Relaxed crystal structures

WTeSe (Pnnm), relaxed in r2SCAN+rVV10:
{"group": "Pnnm", "cell": {"a": 5.891, "b": 13.864, "c": 3.416}, "sites": [["W", "4g", 0.3567, 0.2497, 0], ["Te", "4g", 0.6918, 0.1145, 0], ["Se", "4g", 0.6889, 0.3653, 0]]}

W2TeSe3 (P63/mmc), relaxed in r2SCAN+rVV10:
{"group": "P6_3/mmc", "cell": {"a": 6.713, "c": 13.54}, "sites": [["W", "2d", "2/3", "1/3", 0.25], ["W", "6h", 0.1624, 0.3248, 0.25], ["Te", "4f", "1/3", "2/3", 0.1142], ["Se", "12k", 0.8329, 0.6658, 0.1278]]}

W3Te2Se4 (C2/c), relaxed in r2SCAN+rVV10:
{"group": "C2/c", "cell": {"a": 10.113, "b": 5.843, "c": 13.742, "beta": 91.37}, "sites": [["W", "4e", 0, 0.3275, 0.25], ["W", "8f", 0.336, 0.3194, 0.2494], ["Te", "8f", 0.6616, 0.6542, 0.1132], ["Se", "8f", 0.3293, 0.6565, 0.1333], ["Se", "8f", 0.9968, 0.6551, 0.1292]]}

MoTe2 (R3m), relaxed in r2SCAN+rVV10:
{"group": "R3m", "cell": {"a": 3.546, "c": 21.336}, "sites": [["Mo", "3a", 0, 0, 0], ["Te", "3a", 0, 0, 0.2494], ["Te", "3a", 0, 0, 0.4174]]}
